Relaxed structures: Fm-3m Ba2MgWO6(110) on Fm-3m SnTe(110)

2 cells of Ba2MgWO6(110) on 3 of SnTe(110), with [001] along [1-1-2]; the film is strained by −3.9% and −3.9% in the plane and +2.6% along its normal. The learned potential PET-MAD placed the film on the substrate, for up to three pairs of terminations. DFT then relaxed up to 6 Å on each side of the interface, with the rest of the substrate held and the rest of the film rigid, and the same atoms of each slab alone.

The interface (28 Ba, 14 Mg, 84 O, 30 Sn, 30 Te and 14 W atoms), relaxed in r2SCAN+rVV10:
200
Lattice="4.4811 6.3372 0 -8.9622 6.3372 0 0 0 56" pbc="T T F"
Te -6.725 6.263 6.727
Te -2.244 6.263 6.727
Te 2.237 6.263 6.727
Sn -2.241 3.332 6.823
Sn 2.24 3.332 6.823
Sn -2.241 9.669 6.823
Te -0.003 3.12 8.834
Sn -4.478 6.334 8.76
Sn 0.003 6.334 8.76
Te -4.484 9.457 8.834
Te -0.003 9.457 8.834
Sn -4.478 12.671 8.76
Sn -2.24 3.169 11.212
Sn 2.241 3.169 11.212
Te -6.722 6.337 11.212
Te -2.24 6.337 11.212
Te 2.24 6.337 11.212
Sn -2.24 9.506 11.212
Sn 0 0 13.452
Te -4.481 3.169 13.452
Te 0 3.169 13.452
Sn -4.481 6.337 13.452
Sn 0 6.337 13.452
Te -4.481 9.506 13.452
Sn -2.24 3.169 15.693
Sn 2.24 3.169 15.693
Te -6.722 6.337 15.693
Te -2.24 6.337 15.693
Te 2.24 6.337 15.693
Sn -2.24 9.506 15.693
Sn 0 0 17.933
Te -4.481 3.169 17.933
Te 0 3.169 17.933
Sn -4.481 6.337 17.933
Sn 0 6.337 17.933
Te -4.481 9.506 17.933
Sn -2.24 3.169 20.174
Sn 2.241 3.169 20.174
Te -6.722 6.337 20.174
Te -2.24 6.337 20.174
Te 2.24 6.337 20.174
Sn -2.24 9.506 20.174
Sn -4.493 6.417 22.315
Sn 0.005 6.447 22.304
Te 0.019 9.486 22.297
Sn -0.013 0.12 22.406
Te -0.063 3.183 22.364
Te -4.398 9.461 22.385
Sn 2.226 3.212 24.631
Te -6.778 6.321 24.646
Te 2.286 6.307 24.618
Sn -2.208 9.555 24.755
Sn -2.39 3.189 24.913
Te -2.273 6.312 24.997
Sn -0.028 0.165 26.604
Te -4.447 9.637 26.589
Te -0.028 3.051 26.658
Sn -0.053 6.236 27.045
Sn -4.479 6.767 27.016
Te 0.065 9.368 27.324
O -1.125 5.79 28.948
O -3.486 7.314 28.983
O 1.123 4.257 29.1
O -5.756 8.844 29.109
Ba 1.044 1.813 30.227
Ba 3.275 4.924 30.24
O -1.193 3.38 30.28
W -0.055 4.949 30.265
Ba -3.405 4.977 30.265
O -5.693 6.49 30.315
W -4.592 8.118 30.269
Ba -1.252 8.083 30.329
O -3.456 9.702 30.308
O 1.044 6.574 30.353
Mg -2.342 1.817 30.599
Mg -6.8 4.928 30.625
O 0.994 4.186 31.745
O -1.184 5.732 31.714
O -3.489 7.329 31.729
O -5.652 8.878 31.753
O -1.143 0.971 31.865
O -3.486 2.637 31.901
O -5.634 4.112 31.9
O -7.985 5.784 31.87
Mg 2.156 3.368 33.244
Mg -2.328 6.536 33.247
W -0.088 0.205 33.293
O 1.006 1.745 33.288
W -4.563 3.37 33.322
Ba -1.163 3.43 33.267
O -3.476 4.914 33.313
O 3.301 4.997 33.273
Ba 0.998 6.484 33.257
Ba -5.65 6.59 33.263
O -1.174 8.16 33.297
Ba -3.49 9.646 33.271
O -1.185 0.975 34.645
O -7.956 5.762 34.644
O -3.471 2.59 34.667
O -5.665 4.142 34.666
O 0.997 4.183 34.831
O -1.169 5.723 34.834
O -3.484 7.352 34.831
O -5.65 8.892 34.834
Mg -2.326 1.784 36.218
Ba 1.023 1.766 36.219
O -1.175 3.4 36.217
Ba -3.458 4.935 36.219
Mg -6.807 4.953 36.218
W -0.086 4.953 36.218
Ba 3.287 4.972 36.219
O 1.006 6.505 36.216
O -5.656 6.569 36.217
W -4.567 8.122 36.218
Ba -1.194 8.141 36.219
O -3.475 9.674 36.216
O 0.995 4.183 37.604
O -1.163 5.722 37.607
O -3.486 7.351 37.604
O -5.644 8.89 37.607
O -1.169 0.97 37.762
O -3.484 2.599 37.76
O -5.65 4.139 37.762
O -7.965 5.768 37.76
W -0.086 0.2 39.146
O 1.006 1.752 39.145
W -4.567 3.369 39.146
Ba -1.194 3.388 39.148
Mg 2.155 3.369 39.147
O -3.475 4.921 39.145
O 3.306 4.984 39.145
Mg -2.326 6.537 39.147
Ba 1.023 6.519 39.147
Ba -5.675 6.556 39.148
O -1.175 8.153 39.145
Ba -3.458 9.688 39.147
O -1.163 0.969 40.535
O -3.486 2.598 40.532
O -5.644 4.137 40.535
O -7.967 5.767 40.532
O 0.997 4.183 40.688
O -1.169 5.723 40.69
O -3.484 7.352 40.688
O -5.65 8.892 40.69
Mg -2.326 1.784 42.075
Ba 1.023 1.766 42.076
O -1.175 3.4 42.074
Ba -3.458 4.935 42.076
Mg -6.807 4.953 42.075
W -0.086 4.953 42.075
Ba 3.287 4.972 42.076
O 1.006 6.505 42.073
O -5.656 6.569 42.074
W -4.567 8.122 42.075
Ba -1.194 8.141 42.076
O -3.475 9.674 42.073
O 0.995 4.183 43.461
O -1.163 5.722 43.464
O -3.486 7.351 43.461
O -5.644 8.89 43.464
O -1.169 0.97 43.619
O -3.484 2.599 43.617
O -5.65 4.139 43.619
O -7.965 5.768 43.617
W -0.085 0.201 44.966
O 1.01 1.744 45.003
W -4.566 3.37 44.966
Ba -1.152 3.445 45.044
O -3.472 4.912 45.003
O 3.301 4.994 45
Ba 0.983 6.465 45.042
Ba -5.633 6.614 45.044
O -1.18 8.163 45
Ba -3.498 9.633 45.042
Mg 2.155 3.369 45.057
Mg -2.326 6.538 45.057
O -1.144 0.948 46.397
O -3.506 2.614 46.391
O -5.625 4.116 46.397
O -7.987 5.783 46.391
O 1 4.186 46.581
O -1.17 5.722 46.585
O -3.481 7.355 46.581
O -5.651 8.891 46.585
Mg -2.325 1.785 47.635
Mg -6.806 4.953 47.635
Ba 1.093 1.864 47.943
Ba 3.22 4.875 47.941
Ba -3.388 5.033 47.943
Ba -1.261 8.043 47.941
O -1.23 3.337 48.045
O -5.712 6.506 48.045
O 1.06 6.573 48.043
O -3.421 9.742 48.043
W -0.085 4.955 48.157
W -4.566 8.124 48.157
O 1.058 4.145 49.262
O -1.226 5.76 49.267
O -3.423 7.314 49.262
O -5.707 8.929 49.267

The strained slab of Fm-3m Ba2MgWO6(110) alone (28 Ba, 14 Mg, 84 O and 14 W atoms), relaxed in r2SCAN+rVV10:
140
Lattice="4.4811 6.3372 0 -8.9622 6.3372 0 0 0 33.6" pbc="T T F"
O 1.06 4.133 6.667
O -1.215 5.742 6.667
O -3.421 7.301 6.667
O -5.696 8.911 6.667
W -0.078 4.938 7.777
W -4.559 8.107 7.777
O -1.221 3.321 7.905
O -5.702 6.49 7.905
O 1.066 6.554 7.905
O -3.416 9.723 7.904
Ba 1.096 1.844 7.999
Ba 3.23 4.863 7.999
Ba -3.386 5.013 7.999
Ba -1.251 8.031 7.999
Mg -2.318 1.769 8.322
Mg -6.799 4.938 8.322
O 1.009 4.169 9.36
O -1.165 5.707 9.36
O -3.472 7.338 9.36
O -5.646 8.875 9.36
O -1.137 0.934 9.551
O -3.499 2.603 9.551
O -5.618 4.103 9.551
O -7.98 5.772 9.551
O 1.015 1.729 10.946
Ba -1.142 3.433 10.892
Mg 2.162 3.354 10.885
O -3.466 4.898 10.946
O 3.311 4.977 10.947
Ba 0.986 6.443 10.893
Mg -2.319 6.522 10.885
Ba -5.623 6.601 10.892
O -1.17 8.146 10.947
Ba -3.495 9.611 10.893
W -0.078 0.185 10.984
W -4.559 3.353 10.984
O -1.176 0.961 12.316
O -3.461 2.578 12.316
O -5.657 4.129 12.316
O -7.942 5.746 12.316
O 1.004 4.168 12.483
O -1.161 5.707 12.486
O -3.477 7.336 12.483
O -5.642 8.876 12.486
Mg -2.319 1.769 13.87
Ba 1.03 1.751 13.871
O -1.168 3.384 13.869
Mg -6.8 4.937 13.87
Ba -3.451 4.919 13.871
W -0.078 4.938 13.87
Ba 3.294 4.956 13.871
O 1.013 6.49 13.868
O -5.649 6.553 13.869
W -4.559 8.106 13.87
Ba -1.187 8.125 13.871
O -3.468 9.658 13.868
O 1.002 4.167 15.256
O -1.156 5.706 15.259
O -3.479 7.335 15.256
O -5.637 8.875 15.259
O -1.161 0.954 15.414
O -3.477 2.583 15.412
O -5.642 4.123 15.414
O -7.958 5.752 15.412
W -0.078 0.185 16.798
O 1.013 1.737 16.797
W -4.559 3.353 16.798
Ba -1.187 3.372 16.8
Mg 2.162 3.353 16.799
O -3.468 4.905 16.797
O 3.313 4.969 16.797
Ba -5.668 6.541 16.8
Mg -2.319 6.522 16.799
Ba 1.03 6.503 16.799
O -1.168 8.137 16.797
Ba -3.451 9.672 16.799
O -1.156 0.953 18.187
O -3.479 2.583 18.184
O -5.637 4.122 18.187
O -7.96 5.751 18.184
O 1.004 4.168 18.34
O -1.161 5.707 18.342
O -3.477 7.336 18.34
O -5.642 8.876 18.342
Mg -2.319 1.769 19.727
Ba 1.03 1.751 19.728
O -1.168 3.384 19.726
Mg -6.8 4.937 19.727
Ba -3.451 4.919 19.728
W -0.078 4.938 19.727
Ba 3.294 4.956 19.728
O 1.013 6.49 19.725
O -5.649 6.553 19.726
W -4.559 8.106 19.727
Ba -1.187 8.125 19.728
O -3.468 9.658 19.725
O 1.002 4.167 21.113
O -1.156 5.706 21.116
O -3.479 7.335 21.113
O -5.637 8.875 21.116
O -1.161 0.954 21.271
O -3.477 2.583 21.269
O -5.642 4.123 21.271
O -7.958 5.752 21.269
W -0.078 0.185 22.619
W -4.559 3.354 22.619
O 1.017 1.728 22.655
Ba -1.145 3.429 22.696
Mg 2.162 3.354 22.709
O -3.464 4.897 22.655
O 3.309 4.978 22.652
Ba 0.991 6.449 22.694
Mg -2.319 6.522 22.709
Ba -5.626 6.598 22.696
O -1.172 8.147 22.652
Ba -3.49 9.617 22.694
O -1.137 0.932 24.049
O -3.498 2.599 24.043
O -5.618 4.101 24.049
O -7.979 5.767 24.043
O 1.008 4.171 24.233
O -1.163 5.706 24.237
O -3.474 7.339 24.233
O -5.644 8.875 24.237
Mg -2.318 1.769 25.287
Mg -6.799 4.938 25.287
Ba 1.1 1.849 25.595
Ba 3.227 4.859 25.593
Ba -3.381 5.017 25.595
Ba -1.254 8.027 25.593
O -1.223 3.322 25.697
O -5.704 6.49 25.697
O 1.067 6.557 25.695
O -3.414 9.726 25.695
W -0.078 4.94 25.809
W -4.559 8.108 25.809
O 1.065 4.13 26.914
O -1.218 5.745 26.919
O -3.416 7.298 26.914
O -5.699 8.913 26.919
